Relaxed structures: Pt(111) on Bi2O3(010) (bismite structure)

The metal film is strained to fit the substrate, and the learned potential PET-MAD placed it. DFT then relaxed the substrate's upper half and the film's two nearest planes, with the rest of the film rigid.

The substrate's slab alone (32 Bi and 48 O atoms), relaxed in r2SCAN+rVV10:
80
Lattice="-5.1909 -5.4016 0 9.7097 -5.4016 0 0 0 35.3997" pbc="T T F"
O 1.308 -6.751 5.5
O -0.952 -1.35 5.5
Bi -0.309 -5.429 5.571
Bi 7.141 -5.429 5.571
O 3.011 -9.305 6.56
O 0.752 -3.904 6.56
Bi 5.228 -8.331 6.684
Bi 2.968 -2.929 6.684
O -2.055 -4.035 6.834
O 5.395 -4.035 6.834
Bi 1.696 -7.738 7.325
O -0.876 -6.538 7.316
O 6.574 -6.538 7.316
Bi -0.563 -2.336 7.325
O 3.871 -6.848 7.411
O 1.611 -1.447 7.411
O 5.405 -9.269 8.543
Bi -2.478 -5.247 8.508
Bi 4.972 -5.247 8.508
O 3.145 -3.868 8.543
O -0.54 -3.952 9.518
O 6.91 -3.952 9.518
Bi 1.177 -5.293 9.622
Bi 8.627 -5.293 9.622
O 0.059 -6.836 10.712
O 7.51 -6.836 10.712
Bi 5.326 -7.865 10.757
Bi 3.067 -2.463 10.757
O 2.857 -6.67 10.879
O 0.598 -1.268 10.879
O 3.923 -9.563 11.366
O 1.664 -4.162 11.366
Bi 1.404 -8.346 11.454
O -3.024 -3.975 11.466
O 4.427 -3.975 11.466
Bi -0.855 -2.945 11.454
Bi -4.129 -5.523 12.61
Bi 3.322 -5.523 12.61
O -2.39 -6.896 12.72
O 5.06 -6.896 12.72
O 1.347 -6.891 13.572
O -0.913 -1.49 13.572
Bi -0.407 -5.521 13.671
Bi 7.044 -5.521 13.671
O 2.963 -9.375 14.803
Bi 5.13 -8.35 14.809
O 0.703 -3.974 14.803
Bi 2.87 -2.949 14.809
O -2.056 -4.165 14.906
O 5.394 -4.165 14.906
O -0.87 -6.676 15.394
O 6.58 -6.676 15.394
Bi 1.607 -7.861 15.517
Bi -0.652 -2.46 15.517
O 3.786 -6.841 15.554
O 1.527 -1.44 15.554
Bi -2.552 -5.295 16.649
Bi 4.899 -5.295 16.649
O 5.44 -9.357 16.742
O 3.181 -3.956 16.742
O -0.582 -3.89 17.741
O 6.868 -3.89 17.741
Bi 1.244 -5.255 17.766
Bi 8.695 -5.255 17.766
Bi 5.423 -7.746 18.943
O 0.149 -6.861 18.859
O 7.599 -6.861 18.859
Bi 3.164 -2.344 18.943
O 2.851 -6.55 18.958
O 0.591 -1.149 18.958
O 3.934 -9.447 19.438
O 1.675 -4.045 19.438
Bi 1.503 -8.341 19.593
Bi -0.757 -2.94 19.593
O -2.971 -3.913 19.707
O 4.479 -3.913 19.707
Bi -4.03 -5.438 20.698
Bi 3.421 -5.439 20.698
O -2.411 -6.761 20.766
O 5.04 -6.761 20.767

The strained film alone (48 Pt atoms), relaxed in r2SCAN+rVV10:
48
Lattice="-5.1909 -5.4016 0 9.7097 -5.4016 0 0 0 35.3997" pbc="T T F"
Pt 2.906 -9.237 23.017
Pt 0.479 -7.887 23.017
Pt 5.446 -7.887 23.017
Pt -1.948 -6.537 23.017
Pt 3.018 -6.537 23.017
Pt 7.985 -6.537 23.017
Pt -4.376 -5.186 23.017
Pt 0.591 -5.186 23.017
Pt 5.558 -5.186 23.017
Pt -1.836 -3.836 23.017
Pt 3.131 -3.836 23.017
Pt 0.703 -2.485 23.017
Pt 3.84 -7.937 25.274
Pt 1.413 -6.587 25.274
Pt 6.38 -6.587 25.274
Pt -1.015 -5.236 25.274
Pt 3.952 -5.236 25.274
Pt 8.919 -5.236 25.274
Pt -3.442 -3.886 25.274
Pt 1.525 -3.886 25.274
Pt 6.492 -3.886 25.274
Pt -0.903 -2.535 25.274
Pt 4.064 -2.535 25.274
Pt 1.637 -1.185 25.274
Pt 4.641 -9.323 27.499
Pt 2.214 -7.973 27.499
Pt 7.18 -7.973 27.499
Pt -0.214 -6.623 27.499
Pt 4.753 -6.622 27.499
Pt -2.641 -5.272 27.499
Pt 2.326 -5.272 27.499
Pt 7.292 -5.272 27.499
Pt -0.102 -3.922 27.499
Pt 4.865 -3.922 27.499
Pt 2.438 -2.571 27.499
Pt 0.01 -1.221 27.499
Pt 2.985 -9.323 29.766
Pt 0.558 -7.973 29.766
Pt 5.525 -7.973 29.766
Pt -1.869 -6.623 29.766
Pt 3.097 -6.622 29.766
Pt 8.064 -6.623 29.766
Pt -4.297 -5.272 29.766
Pt 0.67 -5.272 29.766
Pt 5.637 -5.272 29.766
Pt -1.758 -3.922 29.766
Pt 3.209 -3.922 29.766
Pt 0.782 -2.571 29.766
